Relaxed structures: Pm-3m NiAl(110) on P42/mnm SnO2(110)

6 cells of NiAl(110) on 3 of SnO2(110), with [1-12] along [1-10]; the film is strained by −2.9% and −4.0% in the plane and +2.0% along its normal. The learned potential PET-MAD placed the film on the substrate, for up to three pairs of terminations. DFT then relaxed up to 6 Å on each side of the interface, with the rest of the substrate held and the rest of the film rigid, and the same atoms of each slab alone.

The interface (36 Al, 36 Ni, 72 O and 36 Sn atoms), relaxed in r2SCAN+rVV10:
180
Lattice="0 6.7203 0 -9.6145 0 0 0 0 44.8" pbc="T T F"
O -6.411 0 6.706
O -3.206 0 6.706
O -0.001 0 6.706
O -8.012 2.111 7.879
O -4.807 2.111 7.879
O -1.602 2.111 7.879
O -8.013 4.6 7.876
O -4.808 4.6 7.876
O -1.603 4.6 7.876
Sn -8.012 6.716 7.871
Sn -4.808 6.716 7.871
Sn -1.603 6.716 7.871
Sn -6.411 3.356 8.142
Sn -3.206 3.356 8.142
Sn -0.001 3.356 8.142
O -9.613 6.716 9.319
O -6.408 6.716 9.319
O -3.203 6.716 9.319
O -6.41 3.359 10.135
O -3.205 3.359 10.135
O -0.001 3.359 10.135
O -8.012 1.313 11.412
O -4.807 1.313 11.412
O -1.602 1.313 11.412
O -8.012 5.403 11.413
O -4.807 5.403 11.413
O -1.603 5.403 11.413
Sn -6.41 6.718 11.365
Sn -3.205 6.718 11.365
Sn 0 6.718 11.365
Sn -8.012 3.358 11.454
Sn -4.808 3.358 11.454
Sn -1.603 3.358 11.454
O -6.41 3.36 12.711
O -3.205 3.36 12.711
O 0 3.36 12.711
O -6.41 0 13.459
O -3.205 0 13.459
O 0 0 13.459
Sn -8.012 0 14.765
Sn -4.807 0 14.765
Sn -1.602 0 14.765
O -8.012 2.054 14.765
O -4.807 2.054 14.765
O -1.602 2.054 14.765
Sn -6.41 3.36 14.765
Sn -3.205 3.36 14.765
Sn 0 3.36 14.765
O -8.012 4.666 14.765
O -4.807 4.666 14.765
O -1.602 4.666 14.765
O -6.41 0 16.071
O -3.205 0 16.071
O 0 0 16.071
O -6.41 3.36 16.819
O -3.205 3.36 16.819
O 0 3.36 16.819
Sn -6.41 0 18.125
Sn -3.205 0 18.125
Sn 0 0 18.125
O -8.012 1.306 18.125
O -4.807 1.306 18.125
O -1.602 1.306 18.125
Sn -8.012 3.36 18.125
Sn -4.807 3.36 18.125
Sn -1.602 3.36 18.125
O -8.012 5.414 18.125
O -4.807 5.414 18.125
O -1.602 5.414 18.125
O -6.41 3.36 19.431
O -3.205 3.36 19.431
O 0 3.36 19.431
O -6.41 0 20.179
O -3.205 0 20.179
O 0 0 20.179
Sn -6.402 3.366 21.431
Sn -0.006 3.355 21.431
Sn -8.011 0 21.5
Sn -4.789 0.001 21.53
Sn -1.62 0 21.53
O -8.006 2.062 21.492
O -4.802 2.058 21.488
O -1.611 2.057 21.475
Sn -3.204 3.361 21.46
O -8.016 4.66 21.493
O -4.797 4.664 21.475
O -1.606 4.663 21.488
O -0.011 0.024 22.814
O -6.397 6.696 22.815
O -3.204 0.001 22.887
O -6.372 3.372 23.462
O -3.203 3.361 23.524
O -0.033 3.351 23.462
Sn -8.009 3.361 24.622
O -7.995 1.348 24.676
Sn -4.824 3.299 24.743
Sn -1.581 3.425 24.742
O -8.024 5.375 24.676
O -4.824 1.298 24.815
O -1.581 5.425 24.814
Sn -9.582 0.047 24.892
O -1.593 1.406 24.904
O -4.811 5.318 24.903
Sn -6.438 6.676 24.893
Sn -3.202 0.002 25.096
O -6.539 3.244 26.133
O -9.478 3.48 26.134
O -3.201 3.361 26.229
Ni -8.003 0.001 27.538
Al -7.127 2.206 27.605
Al -8.882 4.518 27.605
Al -0.796 0.019 27.713
Al -2.453 2.241 27.669
Al -3.942 4.482 27.669
Al -5.598 6.704 27.714
Ni -3.198 0.002 27.784
Ni -0.024 2.257 27.831
Ni -6.372 4.467 27.832
Ni -4.785 2.169 28.087
Ni -1.61 4.555 28.087
Al -8.786 1.108 29.746
Ni -8.004 3.362 29.655
Al -7.222 5.617 29.747
Ni -6.401 1.122 29.821
Ni -1.577 1.129 29.756
Ni -3.197 3.362 29.796
Ni -9.606 5.603 29.82
Ni -4.816 5.596 29.758
Al -3.972 1.09 29.917
Al -0.772 3.347 29.876
Al -5.621 3.378 29.876
Al -2.42 5.635 29.917
Ni -8.003 0.003 31.826
Al -5.604 0.002 31.87
Al -0.787 0.002 31.87
Ni -9.6 2.227 31.878
Al -2.386 2.238 31.876
Al -7.212 2.252 31.855
Ni -4.794 2.254 31.903
Al -8.795 4.473 31.855
Ni -6.406 4.499 31.878
Al -4.005 4.487 31.876
Ni -1.598 4.471 31.903
Ni -3.196 0.002 31.954
Al -8.805 1.123 33.941
Ni -6.4 1.122 33.95
Al -3.997 1.123 33.941
Ni -1.593 1.122 33.95
Ni -8.003 3.362 33.95
Al -5.6 3.363 33.941
Ni -3.195 3.362 33.95
Al -0.792 3.363 33.941
Ni -9.605 5.603 33.95
Al -7.202 5.603 33.941
Ni -4.798 5.603 33.95
Al -2.395 5.603 33.941
Ni -8.003 0.002 35.963
Al -5.6 0.003 36.004
Ni -3.196 0.002 35.963
Al -0.793 0.003 36.004
Ni -9.606 2.243 35.963
Al -7.203 2.243 36.004
Ni -4.799 2.243 35.963
Al -2.396 2.243 36.004
Al -8.805 4.483 36.004
Ni -6.401 4.483 35.963
Al -3.998 4.483 36.004
Ni -1.594 4.483 35.963
Ni -6.4 1.124 37.964
Ni -1.593 1.124 37.964
Ni -8.002 3.364 37.964
Ni -3.195 3.364 37.964
Ni -9.605 5.604 37.964
Ni -4.798 5.604 37.964
Al -8.805 1.124 38.154
Al -3.998 1.124 38.154
Al -5.6 3.364 38.154
Al -0.793 3.364 38.154
Al -7.202 5.604 38.154
Al -2.395 5.604 38.154

The strained slab of Pm-3m NiAl(110) alone (36 Al and 36 Ni atoms), relaxed in r2SCAN+rVV10:
72
Lattice="0 6.7203 0 -9.6145 0 0 0 0 24" pbc="T T F"
Al -5.597 0.001 6.696
Al -0.79 0.001 6.696
Al -7.199 2.241 6.696
Al -2.392 2.241 6.696
Al -8.802 4.481 6.696
Al -3.995 4.481 6.696
Ni -8.001 0.001 6.958
Ni -3.193 0.001 6.958
Ni -9.603 2.241 6.958
Ni -4.796 2.241 6.958
Ni -6.398 4.481 6.958
Ni -1.591 4.481 6.958
Al -8.802 1.121 8.905
Ni -6.398 1.121 8.897
Al -3.995 1.121 8.905
Ni -1.591 1.121 8.897
Ni -8.001 3.361 8.897
Al -5.597 3.361 8.905
Ni -3.193 3.361 8.897
Al -0.79 3.361 8.905
Ni -9.603 5.601 8.897
Al -7.199 5.601 8.905
Ni -4.796 5.601 8.897
Al -2.392 5.601 8.905
Ni -8.001 0.001 10.95
Ni -3.193 0.001 10.95
Ni -9.603 2.241 10.95
Ni -4.796 2.241 10.95
Ni -6.398 4.481 10.95
Ni -1.591 4.481 10.95
Al -5.597 0.001 10.962
Al -0.79 0.001 10.962
Al -7.199 2.241 10.962
Al -2.392 2.241 10.962
Al -8.802 4.481 10.962
Al -3.994 4.481 10.962
Al -8.802 1.121 13.021
Ni -6.398 1.121 13.03
Al -3.995 1.121 13.021
Ni -1.59 1.121 13.03
Ni -8 3.361 13.03
Al -5.597 3.361 13.021
Ni -3.193 3.361 13.03
Al -0.79 3.361 13.021
Ni -9.602 5.601 13.03
Al -7.199 5.601 13.021
Ni -4.795 5.601 13.03
Al -2.392 5.601 13.021
Ni -8.001 0.001 15.043
Ni -3.193 0.001 15.043
Ni -9.603 2.241 15.043
Ni -4.796 2.241 15.043
Ni -6.398 4.481 15.043
Ni -1.591 4.481 15.043
Al -5.598 0.001 15.084
Al -0.79 0.001 15.084
Al -7.2 2.241 15.084
Al -2.393 2.241 15.084
Al -8.803 4.481 15.084
Al -3.995 4.481 15.084
Ni -6.397 1.122 17.044
Ni -1.59 1.122 17.044
Ni -8 3.362 17.044
Ni -3.192 3.362 17.044
Ni -9.602 5.603 17.044
Ni -4.795 5.603 17.044
Al -8.802 1.123 17.234
Al -3.995 1.123 17.234
Al -5.597 3.363 17.234
Al -0.79 3.363 17.234
Al -7.2 5.603 17.234
Al -2.392 5.603 17.234
